Relaxed structures: Al0.625Ga0.375N/Al0.5Ga0.5N on GaN(10−10)

Each layer is strained to the substrate's lattice, and an alloy is one quasirandom cell.

A superlattice of the two layers (Al36Ga28N64), relaxed in r2SCAN:
128
Lattice="10.362 0 0 0 6.364 0 0 0 21.4913" pbc="T T T"
N 0.708 1.589 0.9
Al 3.866 1.588 0.873
N 5.799 1.587 0.947
Ga 9.077 1.585 0.908
Al 3.88 4.774 0.887
Ga 9.065 4.778 0.916
N 0.685 4.774 0.952
N 5.81 4.776 0.953
N 3.222 3.182 1.712
N 3.22 6.363 1.715
Al 1.302 0.004 1.789
Al 6.456 0.003 1.781
N 8.378 0.003 1.822
Al 1.302 3.176 1.784
Al 6.456 3.179 1.774
N 8.38 3.178 1.809
N 5.836 3.182 3.549
N 0.653 0.003 3.581
Ga 3.864 0 3.567
N 5.834 0 3.553
Al 9.082 0.001 3.572
N 0.653 3.179 3.578
Ga 3.865 3.182 3.565
Al 9.081 3.181 3.567
N 8.474 1.592 4.415
N 8.475 4.772 4.413
Al 1.274 1.591 4.461
N 3.193 1.591 4.481
Ga 6.487 1.591 4.462
Al 1.273 4.773 4.457
N 3.193 4.773 4.482
Ga 6.486 4.773 4.462
Al 3.864 1.591 6.249
N 0.698 1.591 6.271
N 5.801 1.591 6.297
Ga 9.076 1.591 6.266
N 0.699 4.774 6.271
Al 3.863 4.773 6.252
N 5.801 4.774 6.298
Ga 9.076 4.774 6.267
Al 1.302 0.002 7.141
N 3.222 0.003 7.087
Al 6.451 0.001 7.133
Al 1.302 3.181 7.14
N 3.221 3.18 7.085
Al 6.452 3.182 7.127
N 8.376 0.001 7.168
N 8.376 3.182 7.164
N 0.651 0.004 8.936
Ga 3.868 0.005 8.936
N 5.838 0.001 8.911
Al 9.082 0.003 8.925
N 0.651 3.179 8.933
Ga 3.867 3.178 8.931
N 5.836 3.183 8.898
Al 9.082 3.18 8.918
Al 1.276 1.593 9.82
Ga 6.488 1.597 9.819
N 8.476 1.595 9.77
Al 1.264 4.773 9.81
N 3.175 4.773 9.814
Ga 6.502 4.768 9.808
N 8.487 4.77 9.765
N 3.195 1.593 9.865
N 0.71 1.594 11.637
Al 3.857 1.598 11.641
N 5.785 1.633 11.64
Ga 9.093 1.603 11.62
N 5.845 4.733 11.637
N 0.716 4.771 11.628
Ga 3.867 4.767 11.635
Ga 9.093 4.762 11.619
N 3.231 0.035 12.532
Ga 6.455 0.006 12.505
N 8.423 0.002 12.489
N 3.215 3.148 12.542
Al 1.305 3.185 12.514
Al 6.461 3.177 12.517
N 8.385 3.18 12.542
Al 1.316 6.363 12.502
N 0.635 3.224 14.295
Al 3.873 3.188 14.315
N 5.785 3.185 14.281
Al 9.076 3.187 14.303
N 0.705 6.324 14.296
Al 3.859 6.358 14.318
N 5.77 6.362 14.32
Ga 9.093 6.359 14.308
Ga 1.308 1.599 15.193
N 3.281 1.595 15.164
Ga 6.468 1.594 15.195
N 8.454 1.625 15.171
N 8.438 4.739 15.177
Al 1.313 4.766 15.201
N 3.241 4.768 15.2
Ga 6.46 4.771 15.205
Ga 3.88 1.586 17.021
N 5.853 1.554 17.038
Ga 9.08 1.585 17.014
N 0.719 4.774 17.012
Al 3.859 4.777 17.007
N 5.783 4.81 17.035
Ga 9.094 4.778 17.007
N 0.702 1.59 17.054
Al 1.316 3.186 17.897
N 3.231 3.219 17.91
Ga 6.46 3.191 17.905
N 8.426 3.187 17.894
N 3.215 6.325 17.913
Al 1.305 6.36 17.903
Al 6.465 6.354 17.905
N 8.389 6.357 17.928
N 0.638 0.034 19.683
Al 3.872 -0.001 19.691
N 5.785 0.001 19.664
Al 9.077 0.001 19.69
N 0.709 3.147 19.69
Al 3.858 3.181 19.7
N 5.77 3.18 19.72
Ga 9.095 3.18 19.71
Al 1.312 1.581 20.584
N 3.241 1.584 20.564
Ga 6.459 1.582 20.593
N 8.438 1.552 20.565
Ga 1.32 4.781 20.592
N 3.301 4.778 20.576
Ga 6.458 4.78 20.595
N 8.444 4.81 20.566
